Relaxed surfaces of Hf5Ge4 (Pnma)

Miller indices refer to the conventional cell with roughly a = 7.0 Å, b = 13.4 Å, c = 7.1 Å. A slab's termination, or an adsorbate's site, needn't be the most stable one. Unless it was free, the lattice is the bulk crystal's, which may come from another functional.

A (010) slab (16 Ge and 20 Hf atoms), relaxed in RPBE:
36
Lattice="7.1192 0 0 0 7.1904 0 0 0 27.4746" pbc="T T F"
Ge 5.732 0.033 7.475
Ge 2.172 3.563 7.475
Hf 0.948 1.211 8.429
Hf 4.508 2.385 8.429
Hf 7.02 4.918 8.437
Hf 3.46 5.867 8.437
Ge 3.141 0.891 10.252
Ge 6.701 2.705 10.252
Hf 2.235 3.609 10.373
Ge 4.842 4.586 10.381
Ge 1.283 6.199 10.381
Hf 5.795 7.176 10.373
Hf 1.018 1.248 12.054
Hf 4.577 2.347 12.054
Hf 6.987 4.843 12.419
Hf 3.427 5.942 12.419
Ge 5.725 0.213 13.186
Ge 2.165 3.383 13.186
Ge 4.954 3.808 14.289
Ge 1.394 6.978 14.289
Hf 3.692 1.248 15.055
Hf 0.132 2.347 15.055
Hf 2.542 4.843 15.421
Hf 6.101 5.942 15.421
Hf 1.324 0.014 17.102
Ge 5.837 0.991 17.093
Ge 2.277 2.604 17.093
Hf 4.884 3.581 17.102
Ge 0.418 4.486 17.223
Ge 3.978 6.3 17.223
Hf 3.659 1.323 19.037
Hf 0.099 2.272 19.037
Hf 2.611 4.806 19.046
Hf 6.171 5.98 19.046
Ge 4.947 3.628 20
Ge 1.387 7.158 20

A (010) slab with CO added as an adsorbate (1 C, 16 Ge, 20 Hf and 1 O atoms), relaxed in RPBE with the first 24 atoms held:
38
Lattice="7.1192 0 0 0 7.1904 0 0 0 27.4746" pbc="T T F"
Ge 5.732 0.033 6.225
Ge 2.172 3.563 6.225
Hf 0.948 1.211 7.179
Hf 4.508 2.385 7.179
Hf 7.02 4.918 7.187
Hf 3.46 5.867 7.187
Ge 3.141 0.891 9.002
Ge 6.701 2.705 9.002
Hf 2.235 3.609 9.123
Ge 4.842 4.586 9.131
Ge 1.283 6.199 9.131
Hf 5.795 7.176 9.123
Hf 1.018 1.248 10.804
Hf 4.577 2.347 10.804
Hf 6.987 4.843 11.169
Hf 3.427 5.942 11.169
Ge 5.725 0.213 11.936
Ge 2.165 3.383 11.936
Ge 4.954 3.808 13.039
Ge 1.394 6.978 13.039
Hf 3.692 1.248 13.805
Hf 0.132 2.347 13.805
Hf 2.542 4.843 14.171
Hf 6.101 5.942 14.171
Ge 5.829 0.999 15.85
Ge 2.269 2.596 15.773
Hf 1.326 0.005 15.869
Hf 4.879 3.583 15.866
Ge 0.411 4.473 15.965
Ge 3.963 6.304 15.971
Hf 0.16 2.295 17.824
Hf 2.565 4.719 17.821
Hf 6.12 6.027 17.768
Hf 3.567 1.381 17.87
Ge 4.997 3.69 18.745
Ge 1.321 7.088 18.755
C 2.35 2.62 19.055
O 1.44 3.456 19.444

A (010) slab with CO added as an adsorbate (1 C, 16 Ge, 20 Hf and 1 O atoms), relaxed in RPBE with the first 24 atoms held:
38
Lattice="7.1192 0 0 0 7.1904 0 0 0 27.4746" pbc="T T F"
Ge 5.732 0.033 6.225
Ge 2.172 3.563 6.225
Hf 0.948 1.211 7.179
Hf 4.508 2.385 7.179
Hf 7.02 4.918 7.187
Hf 3.46 5.867 7.187
Ge 3.141 0.891 9.002
Ge 6.701 2.705 9.002
Hf 2.235 3.609 9.123
Ge 4.842 4.586 9.131
Ge 1.283 6.199 9.131
Hf 5.795 7.176 9.123
Hf 1.018 1.248 10.804
Hf 4.577 2.347 10.804
Hf 6.987 4.843 11.169
Hf 3.427 5.942 11.169
Ge 5.725 0.213 11.936
Ge 2.165 3.383 11.936
Ge 4.954 3.808 13.039
Ge 1.394 6.978 13.039
Hf 3.692 1.248 13.805
Hf 0.132 2.347 13.805
Hf 2.542 4.843 14.171
Hf 6.101 5.942 14.171
Hf 1.308 0.023 15.844
Ge 5.825 1.009 15.811
Ge 2.301 2.589 15.905
Hf 4.88 3.598 15.852
Ge 3.963 6.337 15.926
Ge 0.414 4.482 15.959
Hf 0.079 2.297 17.764
Hf 2.597 4.839 17.762
Hf 6.078 6.071 17.824
Hf 3.741 1.215 18.017
Ge 4.92 3.663 18.704
Ge 1.342 7.181 18.71
C 5.118 7.092 19.412
O 4.415 0.595 20.145
